Relaxed structures: amorphous SiO2/HfO2 with an oxide layer of 50% C and 50% Ga

Each slab has the added oxide between SiO2 below and HfO2 above. Learned potentials melted, quenched and relaxed it. DFT then relaxed only its middle, for up to 12 steps.

A slab (C4Ga4Hf24O110Si24), relaxed in r2SCAN:
166
Lattice="10.5 0 0 0 10.5 0 0 0 29" pbc="T T F"
O 2.688 8.373 5.035
O 8.114 7.74 5.132
O 5.634 8.903 5.075
O 8.917 5.226 5.367
O 0.233 7.231 5.356
O 9.83 2.774 5.58
O 2.514 5.866 5.705
Si 4.132 8.754 5.737
O 7.098 3.295 5.784
Si 9.237 6.753 5.795
O 1.936 1.716 5.855
Si 1.753 7.309 5.882
Si 7.04 8.724 5.879
O 4.581 2.198 6.045
O 4.945 4.82 6.026
Si 8.638 3.799 6.08
O 7.721 10.191 6.098
O 3.812 10.216 6.345
Si 0.407 1.832 6.407
Si 5.612 3.394 6.449
O 10.269 0.332 6.451
Si 3.354 1.25 6.556
Si 3.883 5.871 6.6
O 4.424 7.41 6.625
Si 8.854 0.055 7.211
O 9.16 6.843 7.418
O 6.888 8.104 7.401
O 1.863 7.658 7.502
O 8.757 3.938 7.707
O 0.353 2.418 7.945
O 3.043 1.366 8.125
O 8.46 1.379 8.061
O 5.71 3.415 8.053
O 3.432 5.638 8.155
Si 8.254 7.881 8.272
O 9.001 9.326 8.255
Si 9.342 2.672 8.539
Si 2.546 6.866 8.78
Si 5.628 3.294 9.629
O 7.816 7.045 9.583
Si 3.119 1.882 9.656
O 1.442 6.298 9.741
O 3.354 8.009 9.666
O 4.015 3.232 9.923
O 0.009 4.026 9.924
O 5.647 9.53 10.039
O 6.152 1.81 10.084
O 8.875 2.324 10.15
O 6.512 4.549 10.176
O 1.701 2.072 10.367
O 5.371 6.832 10.443
O 3.787 0.675 10.471
Si 6.798 6.124 10.472
Si 4.686 8.287 10.568
Si 5.376 0.522 10.692
Si 0.566 5.383 10.655
Si 0.754 3.085 11.131
O 9.905 6.305 11.181
Si 8.85 1.771 11.685
O 1.382 4.474 11.768
O 8.702 0.15 11.851
O 7.395 6.265 11.975
O 10.341 2.29 12.183
O 4.598 8.624 12.177
O 5.608 0.53 12.284
Si 8.897 6.674 12.355
O 7.782 2.436 12.709
O 9.185 8.187 12.7
O 4.981 4.414 12.75
C 4.228 5.284 12.888
O 3.48 6.148 13.053
Si 8.549 9.617 13.129
Si 5.435 9.66 13.154
O 6.986 9.245 13.438
O 9.374 5.62 13.502
O 2.379 3.814 14.387
C 9.059 4.765 14.4
O 9.368 10.204 14.363
Ga 7.454 2.499 14.457
O 4.655 9.909 14.524
O 7.857 4.415 14.646
O 10.064 4.266 14.991
C 2.196 4.7 15.092
O 6.111 1.979 15.602
O 9.363 7.071 15.552
Ga 4.694 0.727 15.747
O 2.035 5.599 15.824
O 8.562 1.863 15.856
Ga 9.844 0.335 15.956
O 0.578 1.731 16.184
O 3.373 1.796 16.24
Ga 9.841 3.139 16.428
C 8.627 7.451 16.421
O 7.882 8.503 16.406
O 5.463 0.05 17.389
O 10.425 9.922 17.455
Hf 6.874 2.027 17.607
Hf 2.031 2.057 17.61
O 8.515 6.732 17.61
O 5.856 3.848 17.746
O 0.549 3.877 17.659
O 8.422 3.608 17.758
O 3.056 3.869 17.901
O 0.541 7.144 17.894
O 3.029 7.246 17.921
O 5.947 7.181 17.924
O 2.647 0.086 18.007
O 7.999 0.331 17.959
Hf 6.822 9.106 18.086
Hf 1.774 5.51 18.237
Hf 6.938 5.432 18.282
Hf 1.624 8.843 18.286
O 0.291 1.771 19.096
O 5.545 1.848 19.208
Hf 4.219 0.227 19.323
Hf 9.541 0.171 19.312
Hf 4.433 3.657 19.338
Hf 9.729 3.53 19.401
Hf 9.681 7.118 19.389
Hf 4.417 7.223 19.38
O 8.21 8.809 19.633
O 5.447 9.067 19.568
O 0.304 5.367 19.68
O 5.522 5.428 19.702
O 3.063 1.988 19.755
O 8.259 5.437 19.808
O 3.022 5.494 19.848
O 0.268 8.935 19.754
O 8.358 1.982 19.864
O 2.982 8.903 19.865
O 4.168 0.179 21.479
O 9.417 0.181 21.478
O 4.163 3.689 21.476
O 9.414 3.681 21.478
O 4.169 7.181 21.476
O 9.418 7.184 21.475
O 1.641 0.183 21.673
O 6.891 0.181 21.67
O 1.638 3.682 21.673
O 6.888 3.682 21.672
O 1.644 7.184 21.668
O 6.893 7.184 21.675
Hf 2.754 1.933 21.962
Hf 8.005 1.933 21.962
Hf 2.757 5.433 21.96
Hf 8.005 5.433 21.961
Hf 2.76 8.934 21.962
Hf 8.009 8.933 21.963
Hf 0.172 0.18 23.061
Hf 5.425 0.181 23.06
Hf 0.168 3.681 23.062
Hf 5.417 3.683 23.059
Hf 0.175 7.182 23.057
Hf 5.422 7.182 23.062
O 4.128 1.938 23.431
O 9.377 1.933 23.435
O 4.125 5.435 23.436
O 9.378 5.435 23.432
O 4.133 8.932 23.436
O 9.384 8.934 23.435
O 1.318 1.931 23.489
O 6.568 1.931 23.485
O 1.318 5.433 23.483
O 6.567 5.431 23.486
O 1.325 8.931 23.485
O 6.574 8.934 23.487

A slab (C4Ga4Hf24O110Si24), relaxed in r2SCAN:
166
Lattice="10.5 0 0 0 10.5 0 0 0 30" pbc="T T F"
O 8.064 9.692 5.433
O 6.904 7.275 5.674
O 8.141 2.042 5.874
O 1.685 6.778 5.944
O 9.667 7.594 5.948
O 1.143 9.414 5.937
O 4.306 6.373 6.07
Si 8.178 8.204 6.138
O 1.596 1.596 6.251
O 2.412 4.269 6.312
Si 8.206 0.493 6.427
Si 0.683 7.931 6.471
O 10.346 3.455 6.626
Si 2.838 5.842 6.597
Si 5.647 7.048 6.726
Si 0.858 0.258 6.819
O 9.749 0.4 6.942
Si 1.409 3.101 6.885
Si 8.802 3.103 6.95
O 8.108 4.556 7.125
O 6.993 0.261 7.522
O 5.395 8.51 7.455
O 7.948 8.412 7.758
O 6.148 6.028 7.874
O 0.767 7.976 8.102
O 2.857 6.079 8.191
Si 6.639 9.309 8.191
O 8.52 2.298 8.347
O 1.36 10.481 8.342
Si 7.375 5.182 8.443
O 1.627 2.932 8.472
Si 0.899 9.18 9.193
O 8.527 6.042 9.281
O 6.852 3.969 9.376
O 9.902 9.649 9.622
Si 7.646 2.59 9.72
Si 2.319 5.87 9.781
O 6.383 9.323 9.756
O 0.695 6.135 9.956
O 6.701 1.349 10.084
Si 1.683 3.01 10.063
O 2.614 4.34 10.321
O 0.172 3.4 10.383
Si 9.631 6.333 10.458
O 1.699 8.767 10.459
O 1.992 1.605 10.899
O 3.082 6.867 10.898
Si 6.692 10.442 10.893
O 8.397 2.816 11.16
Si 9.524 9.397 11.16
O 9.502 7.764 11.253
Si 9.678 3.693 11.597
O 9.321 5.262 11.635
O 8.133 10.075 11.561
Si 2.461 8.146 11.734
O 0.209 10.176 11.995
O 5.562 10.443 11.978
Si 1.625 0.492 12.069
O 6.227 7.07 12.084
O 2.87 9.813 12.21
O 5.357 3.437 12.447
O 10.45 3.345 12.944
C 6.294 6.552 13.111
C 6.109 3.037 13.237
O 1.954 7.647 13.19
Ga 4.584 9.914 13.337
O 1.494 1.255 13.47
O 6.878 2.639 14.02
Si 0.536 2.413 14.111
O 6.375 6.019 14.131
O 4.265 8.314 14.099
O 4.503 0.8 14.42
O 6.904 9.489 14.419
Si 2.768 7.976 14.636
O 9.771 1.946 14.963
O 1.625 3.233 15.011
O 9.19 6.742 15.103
C 7.628 9.745 15.292
O 2.103 9.241 15.399
O 2.737 6.684 15.595
O 4.338 3.075 15.673
Si 4.543 1.438 15.849
C 9.826 7.211 15.935
Si 2.761 3.079 16.129
O 8.376 9.964 16.147
O 2.926 1.389 16.518
Ga 9.819 2.365 16.72
O 10.478 7.732 16.759
Ga 1.8 10.317 16.785
O 5.552 0.869 16.914
O 10.235 4.104 17.008
O 0.346 0.828 17.114
Ga 2.782 5.968 17.217
O 2.536 4.17 17.26
O 9.245 2.229 18.529
O 4.16 6.158 18.469
O 1.53 6.223 18.625
O 1.602 9.574 18.569
O 4.248 9.508 18.711
O 4.213 2.613 18.803
O 6.657 2.674 18.804
O 9.504 6.179 18.808
O 6.729 9.481 18.832
Hf 0.158 4.378 18.875
O 6.637 6.071 18.858
O 9.528 9.528 18.881
Hf 5.415 0.82 18.971
O 1.276 2.565 19.065
Hf 5.453 4.293 19.145
Hf 0.124 0.78 19.188
Hf 0.074 7.836 19.169
Hf 5.467 7.861 19.168
Hf 8.036 2.517 20.258
Hf 2.828 2.597 20.3
O 9.179 4.223 20.303
Hf 8.087 6.039 20.3
Hf 2.797 6.082 20.339
Hf 2.881 9.581 20.264
Hf 8.067 9.578 20.337
O 3.944 0.809 20.465
O 3.988 4.43 20.518
O 9.19 0.838 20.649
O 3.989 7.779 20.56
O 6.66 0.822 20.696
O 1.455 4.498 20.72
O 1.428 7.849 20.708
O 9.185 7.803 20.654
O 1.461 0.674 20.764
O 6.674 4.319 20.779
O 6.675 7.814 20.791
O 2.58 2.58 22.427
O 7.836 2.577 22.435
O 2.585 6.076 22.427
O 7.836 6.07 22.432
O 2.58 9.574 22.426
O 7.83 9.58 22.434
O 0.056 2.581 22.631
O 5.306 2.576 22.62
O 0.057 6.08 22.624
O 5.308 6.077 22.628
O 0.05 9.577 22.619
O 5.304 9.579 22.629
Hf 1.166 0.827 22.907
Hf 6.421 0.829 22.918
Hf 1.171 4.331 22.912
Hf 6.423 4.326 22.915
Hf 1.17 7.83 22.909
Hf 6.419 7.828 22.915
Hf 3.833 2.576 24.011
Hf 9.084 2.578 24.022
Hf 3.833 6.076 24.015
Hf 9.086 6.077 24.017
Hf 3.83 9.576 24.014
Hf 9.084 9.576 24.015
O 2.533 0.827 24.38
O 4.975 0.831 24.439
O 7.787 0.831 24.394
O 10.228 0.822 24.435
O 2.535 4.332 24.39
O 4.977 4.322 24.434
O 7.787 4.327 24.393
O 10.23 4.332 24.44
O 2.537 7.829 24.384
O 4.978 7.826 24.439
O 7.789 7.826 24.385
O 10.231 7.829 24.437

A slab (C4Ga4Hf24O110Si24), relaxed in r2SCAN:
166
Lattice="10.5 0 0 0 10.5 0 0 0 30" pbc="T T F"
O 3.106 8.949 5.438
O 0.48 10.253 5.467
O 5.95 8.423 5.589
O 4.925 0.256 5.919
O 8.492 9.428 6.026
Si 4.584 9.181 6.116
O 8.967 1.576 6.167
Si 1.683 9.349 6.161
Si 9.61 0.079 6.345
O 7.892 6.78 6.264
Si 7.364 8.308 6.433
O 0.907 7.991 6.554
O 6.48 2.259 6.682
O 8.209 4.13 6.858
O 10.202 5.732 6.977
Si 5.309 1.259 7.123
Si 8.014 2.541 7.09
Si 8.597 5.654 7.208
O 3.987 2.076 7.491
O 2.145 10.183 7.473
Si 0.682 6.831 7.633
O 4.511 8.769 7.71
O 10.131 0.107 7.903
O 2.105 6.207 8.004
O 7.072 8.589 8.017
O 5.833 0.377 8.385
Si 1.116 0.447 8.466
O 1.533 2.036 8.451
O 8.243 2.182 8.661
Si 3.064 2.583 8.689
Si 5.747 9.278 8.655
O 3.358 4.165 8.757
O 8.265 6.064 8.758
O 0.012 7.313 9.037
Si 2.675 5.5 9.324
Si 9.469 5.997 9.803
O 1.462 10.374 9.932
O 3.598 2.048 10.092
O 9.357 4.247 10.147
O 3.601 6.634 10.104
Si 8.695 2.675 10.159
O 5.695 9 10.205
O 1.559 5.096 10.491
O 6.148 5.216 10.6
O 9.708 1.447 10.659
O 9.124 6.798 11.118
O 7.395 2.435 11.171
Si 1.968 10.097 11.441
O 2.243 8.503 11.539
Si 3.394 7.349 11.579
Si 3.524 2.112 11.692
C 6.143 5.178 11.762
Si 5.922 9.031 11.801
O 9.174 9.423 11.905
O 3.173 0.547 11.999
Si 9.801 0.452 11.979
Si 1.918 4.856 12.098
O 6.249 0.089 12.216
O 2.54 3.337 12.206
Si 8.707 7.887 12.232
Si 6.451 1.732 12.337
O 4.987 2.414 12.269
O 7.109 8.055 12.295
O 4.621 8.161 12.276
O 0.8 0.086 12.42
O 2.967 6.054 12.489
O 6.129 5.148 12.922
O 9.242 1.382 13.14
O 0.644 5.113 13.054
O 8.843 4.142 13.527
O 9.219 6.999 13.52
O 7.023 2.206 13.796
Si 9.761 5.454 13.866
Si 8.608 2.592 14.029
O 2.808 6.852 15.426
O 5.052 0.544 15.505
O 9.296 2.412 15.453
O 9.923 5.601 15.478
C 1.851 7.485 15.547
O 5.601 5.704 15.582
O 0.88 8.132 15.635
O 2.92 1.043 15.694
C 3.884 0.174 15.899
C 4.795 4.976 15.962
O 3.94 4.246 16.332
Ga 9.118 6.88 16.431
O 3.655 9.562 16.442
O 7.687 7.919 16.466
Ga 9.058 1.158 16.725
Ga 6.051 1.597 16.673
O 6.924 3.195 16.681
O 0.054 0.087 16.857
O 7.427 0.36 16.891
Ga 1.633 0.931 16.969
O 9.824 7.326 18.039
Hf 7.103 8.966 18.041
O 4.966 2.178 18.116
O 1.822 2.441 18.082
O 5.345 7.69 18.213
O 9.222 2.258 18.272
O 9.019 4.899 18.384
O 2.055 7.826 18.363
O 5.46 10.192 18.446
Hf 7.301 3.803 18.498
O 1.967 4.927 18.505
O 5.502 4.864 18.521
O 2.088 10.361 18.457
Hf 3.717 3.791 18.711
Hf 3.792 8.946 18.683
Hf 0.332 9.018 18.707
O 8.916 9.815 18.739
Hf 0.242 3.746 18.803
O 7.41 7.594 19.622
O 7.159 2.316 19.812
Hf 8.879 0.976 19.945
Hf 5.438 1.096 19.905
Hf 5.577 6.445 19.852
Hf 9.069 6.441 19.877
Hf 2.024 6.472 19.92
Hf 1.978 1.234 20.013
O 3.637 2.418 20.181
O 3.796 7.582 20.2
O 0.3 2.413 20.252
O 3.752 5.088 20.341
O 0.269 7.669 20.267
O 0.29 10.372 20.343
O 0.231 5.095 20.362
O 7.304 5.154 20.362
O 3.727 10.32 20.369
O 7.16 10.422 20.448
O 1.992 1.007 22.04
O 5.493 1.007 22.044
O 8.993 1.008 22.044
O 1.994 6.259 22.049
O 5.493 6.255 22.047
O 8.997 6.259 22.046
O 1.997 3.731 22.239
O 5.495 3.728 22.24
O 8.996 3.732 22.244
O 1.996 8.98 22.242
O 5.497 8.978 22.238
O 8.995 8.98 22.24
Hf 0.246 4.846 22.531
Hf 3.746 4.845 22.529
Hf 7.246 4.843 22.529
Hf 0.245 10.095 22.525
Hf 3.747 10.092 22.524
Hf 7.247 10.094 22.527
Hf 1.996 2.256 23.626
Hf 5.495 2.256 23.63
Hf 8.996 2.256 23.63
Hf 1.995 7.509 23.634
Hf 5.495 7.507 23.63
Hf 8.995 7.508 23.631
O 0.245 0.961 23.997
O 3.745 0.961 23.995
O 7.246 0.96 24.001
O 0.244 6.213 24.005
O 3.747 6.211 24.002
O 7.246 6.212 24
O 0.248 3.402 24.054
O 3.745 3.402 24.054
O 7.244 3.402 24.056
O 0.245 8.655 24.053
O 3.747 8.653 24.055
O 7.244 8.653 24.055

A slab (C4Ga4Hf24O110Si24), relaxed in r2SCAN:
166
Lattice="10.5 0 0 0 10.5 0 0 0 30" pbc="T T F"
O 5.563 3.87 5.459
O 8.309 4.967 5.473
O 2.836 3.386 5.694
O 0.028 6.51 5.733
O 0.514 9.245 5.849
O 0.252 3.848 5.957
O 1.137 1.319 6.151
Si 7.028 4.199 6.161
Si 9.777 5.136 6.195
Si 4.324 3.213 6.335
O 6.629 0.207 6.354
O 9.182 0.542 6.373
O 7.637 2.713 6.369
Si 1.472 2.885 6.43
O 4.456 1.588 6.464
O 4.326 9.26 6.513
Si 0.607 7.782 6.563
Si 0.201 0.11 6.684
Si 5.103 0.162 6.906
Si 7.81 1.194 6.869
O 2.194 7.564 6.881
O 6.644 5.121 7.456
Si 3.623 8.075 7.452
O 4.559 6.758 7.665
O 4.365 4.037 7.758
O 9.522 5.233 7.782
O 10.154 7.907 7.886
O 1.792 2.909 8.021
Si 5.218 5.362 8.224
O 0.399 10.289 8.305
O 5.194 0.178 8.513
O 7.838 1.337 8.471
O 3.38 8.829 8.877
Si 10.381 8.952 9.118
Si 9.272 4.791 9.282
O 9.952 3.173 9.396
Si 1.184 3.051 9.48
O 7.833 4.051 9.468
Si 8.211 2.462 9.57
Si 4.414 9.775 9.736
O 5.393 5.293 9.795
O 1.724 4.481 9.968
O 0.899 8.058 10.009
O 9.204 9.406 10.109
O 9.821 5.837 10.346
O 1.361 1.897 10.538
O 5.299 8.797 10.677
O 3.614 0.202 10.783
O 7.675 1.898 10.921
Si 0.319 6.982 11.073
Si 5.257 5.037 11.4
O 7.534 8.002 11.447
Si 2.151 4.831 11.533
Si 8.825 8.91 11.649
O 3.72 4.593 11.667
O 1.598 6.318 11.77
O 6.255 3.883 11.961
O 5.513 6.464 12.046
Si 5.997 8.012 11.956
O 5.38 1.43 12.079
O 9.934 7.802 12.125
Si 1.279 2.208 12.171
Si 6.7 2.326 12.214
Si 3.917 0.732 12.321
O 1.247 3.824 12.405
O 1.233 9.778 12.534
O 10.35 1.687 12.617
O 8.727 10.15 12.644
O 2.741 1.819 12.679
O 7.8 2.045 13.368
O 5.915 8.613 13.403
Si 9.105 1.034 13.453
C 1.384 9.112 13.477
O 3.723 10.22 13.538
O 3.019 5.564 14.236
O 1.486 8.423 14.401
O 5.452 1.282 14.682
C 2.852 4.581 14.834
O 9.641 0.845 14.93
Ga 6.261 8.612 15.186
O 2.66 3.594 15.408
Hf 3.987 0.296 15.479
O 6.138 4.117 15.503
O 7.5 9.885 15.484
Ga 5.954 2.405 15.959
O 4.632 9.049 16.029
O 1.962 0.345 16.056
O 0.615 5.948 16.146
O 7.029 7.251 16.154
Hf 8.716 0.247 16.609
O 4.45 6.422 16.707
C 1.288 6.726 16.66
Hf 6.171 5.499 16.832
O 7.502 1.874 16.904
O 4.406 1.912 17.005
O 1.963 7.552 17.137
C 1.477 10.416 17.152
O 0.241 10.388 17.384
O 8.105 5.636 17.922
O 8.552 9.105 17.89
Ga 7.729 7.472 17.966
Hf 4.249 7.905 17.988
O 2.309 9.989 18.087
O 5.539 4.359 18.449
O 2.444 4.041 18.509
O 5.315 9.556 18.476
Ga 7.535 2.327 18.675
Hf 4.06 2.936 18.737
O 5.989 7.041 18.748
O 8.915 3.422 19.116
O 8.764 0.901 19.219
O 0.44 6.212 19.219
O 6.009 1.974 19.506
O 3.525 6.697 19.505
Hf 9.137 5.465 19.742
O 0.973 1.67 19.788
O 8.509 7.41 19.811
O 3.634 1.369 19.881
Hf 2.039 5.329 19.916
Hf 8.946 9.359 19.875
Hf 2.087 0.075 20.125
Hf 5.387 0.121 20.076
Hf 5.493 5.577 20.127
Hf 9.82 2.23 20.435
O 3.946 4.304 20.622
O 0.318 9.564 20.604
O 0.207 4.142 20.705
O 7.254 4.768 20.659
O 3.737 9.49 20.672
O 7.173 9.708 20.675
O 2.04 0.418 22.267
O 5.545 0.416 22.266
O 9.044 0.42 22.267
O 2.049 5.669 22.28
O 5.548 5.668 22.28
O 9.051 5.673 22.287
O 2.044 3.142 22.472
O 5.547 3.141 22.469
O 9.047 3.145 22.475
O 2.049 8.389 22.464
O 5.547 8.387 22.465
O 9.048 8.391 22.473
Hf 0.299 9.507 22.749
Hf 3.798 9.505 22.747
Hf 0.297 4.26 22.768
Hf 3.797 4.257 22.761
Hf 7.297 4.259 22.766
Hf 7.296 9.504 22.751
Hf 2.044 1.667 23.855
Hf 5.545 1.667 23.854
Hf 9.044 1.667 23.856
Hf 2.05 6.922 23.862
Hf 5.548 6.92 23.863
Hf 9.05 6.924 23.869
O 0.292 0.372 24.224
O 3.795 0.374 24.218
O 7.294 0.372 24.223
O 0.305 5.626 24.244
O 3.8 5.625 24.235
O 7.298 5.625 24.241
O 0.295 2.813 24.29
O 3.795 2.814 24.284
O 7.294 2.814 24.288
O 0.302 8.07 24.283
O 3.798 8.07 24.283
O 7.296 8.069 24.284

A slab (C4Ga4Hf24O110Si24), relaxed in r2SCAN:
166
Lattice="10.5 0 0 0 10.5 0 0 0 30" pbc="T T F"
O 8.124 0.929 5.467
O 7.974 6.078 5.611
O 0.269 1.223 5.739
O 9.106 3.44 5.668
O 7.489 8.835 5.684
O 5.513 0.102 5.78
Si 9.298 1.867 6.105
Si 7.098 10.354 6.129
O 2.879 0.58 6.279
O 4.642 2.486 6.372
Si 8.251 4.642 6.39
O 5.643 7.14 6.404
Si 7.268 7.373 6.365
O 1.047 9.253 6.544
O 6.774 4.021 6.589
O 4.247 4.987 6.626
Si 1.318 0.357 6.66
Si 4.408 0.924 6.664
O 2.831 7.26 6.723
Si 4.265 6.544 7.046
Si 5.257 3.793 7.058
Si 1.547 7.996 7.45
O 7.22 0.104 7.741
O 9.171 1.807 7.725
O 0.276 7.023 7.733
O 9.016 5.047 7.779
O 8.074 7.434 7.798
O 1.049 0.831 8.197
O 4.71 0.629 8.254
Si 9.333 6.546 8.353
O 5.75 8.758 8.557
O 5.366 3.629 8.671
O 4.401 6.579 8.668
Si 6.03 10.327 8.794
Si 10.263 1.562 8.878
O 2.059 8.61 8.857
O 2.837 3.448 9.231
O 0.224 2.992 9.472
Si 5.189 7.635 9.559
Si 4.333 3.638 9.883
O 9.671 0.64 10.035
O 9.177 6.514 9.966
O 8.196 8.922 10.115
Si 1.576 3.244 10.319
O 6.466 6.924 10.264
O 6.238 0.177 10.355
Si 2.551 8.574 10.422
Si 7.961 7.396 10.57
O 4.159 8.31 10.575
O 4.511 4.951 10.847
O 4.612 2.388 10.858
Si 9.187 9.935 10.946
O 1.902 7.23 11.033
O 7.753 3.416 11.213
O 1.432 4.617 11.154
O 2.373 9.967 11.218
O 1.672 1.972 11.332
O 10.339 8.987 11.493
C 8.661 3.23 11.925
Si 6.617 10.489 11.929
Si 1.724 5.959 12.011
O 8.231 0.058 12.106
O 8.076 7.268 12.237
Si 2.154 0.706 12.264
Si 4.755 2.192 12.453
Si 4.556 5.185 12.461
O 6.138 9.016 12.478
O 9.562 3.057 12.642
O 6.046 1.258 12.746
Ga 9.979 7.784 12.794
O 3.517 1.294 12.949
O 3.082 5.702 12.89
O 5.651 6.321 12.899
O 0.483 6.329 12.97
O 4.885 3.701 13.11
Si 6.623 7.603 13.144
O 1.283 0.202 13.527
O 9.683 8.812 14.232
O 7.09 7.758 14.652
O 7.482 3.456 14.916
O 4.458 9.476 15.099
C 6.722 4.274 15.291
Ga 8.102 9.131 15.29
Hf 0.476 10.038 15.26
C 4.456 0.087 15.42
O 10.406 5.075 15.387
O 7.352 0.257 15.455
O 6.005 5.117 15.598
O 4.44 1.199 15.735
C 0.898 5.554 15.743
O 10.073 1.202 15.767
O 1.895 6.063 16.089
Hf 7.839 1.758 16.63
O 9.392 9.17 16.637
O 1.777 9.503 16.623
O 1.806 3.279 16.987
Ga 0.434 2.158 17.069
O 6.388 2.866 17.349
O 9.317 3.053 17.423
O 7.936 0.606 18.291
O 0.506 0.666 18.385
O 4.085 5.395 18.485
Hf 2.334 4.306 18.577
O 0.509 5.576 18.551
Hf 9.232 9.458 18.591
Hf 2.174 9.555 18.576
O 3.887 10.482 18.562
Hf 5.595 4.025 18.838
O 7.5 5.035 18.782
Hf 9.411 4.279 19.067
O 3.684 2.923 19.177
O 8.181 8.003 19.155
O 0.376 8.601 19.329
O 2.631 7.771 19.543
O 0.845 3.256 19.583
O 5.566 7.597 19.965
Hf 4.185 1.172 20.069
O 5.946 2.484 20.06
Ga 4.045 6.613 20.106
Hf 7.207 6.61 20.142
Hf 0.787 6.779 20.122
Hf 7.45 1.23 20.189
Hf 0.331 1.495 20.235
O 8.988 2.648 20.206
O 2.179 0.376 20.512
O 9.264 0.064 20.557
O 5.705 5.135 20.641
O 2.329 5.451 20.571
O 9.38 5.655 20.618
O 5.839 0.061 20.658
O 0.522 1.296 22.262
O 4.022 1.303 22.258
O 7.522 1.303 22.26
O 0.525 6.545 22.265
O 4.022 6.554 22.263
O 7.521 6.555 22.266
O 0.522 9.27 22.447
O 0.524 4.02 22.456
O 4.023 4.028 22.459
O 7.526 4.029 22.453
O 4.023 9.276 22.46
O 7.522 9.276 22.459
Hf 2.272 5.141 22.748
Hf 5.774 5.145 22.744
Hf 9.276 5.143 22.747
Hf 2.271 10.39 22.74
Hf 5.772 10.393 22.746
Hf 9.273 10.392 22.741
Hf 0.522 2.552 23.847
Hf 4.021 2.555 23.844
Hf 7.523 2.559 23.843
Hf 0.523 7.807 23.845
Hf 4.022 7.805 23.849
Hf 7.522 7.808 23.85
O 2.271 1.26 24.212
O 5.769 1.265 24.215
O 9.271 1.262 24.214
O 2.275 6.512 24.22
O 5.771 6.514 24.218
O 9.273 6.514 24.218
O 2.27 3.702 24.276
O 5.775 3.705 24.268
O 9.273 3.704 24.273
O 2.267 8.954 24.271
O 5.773 8.956 24.277
O 9.276 8.957 24.27
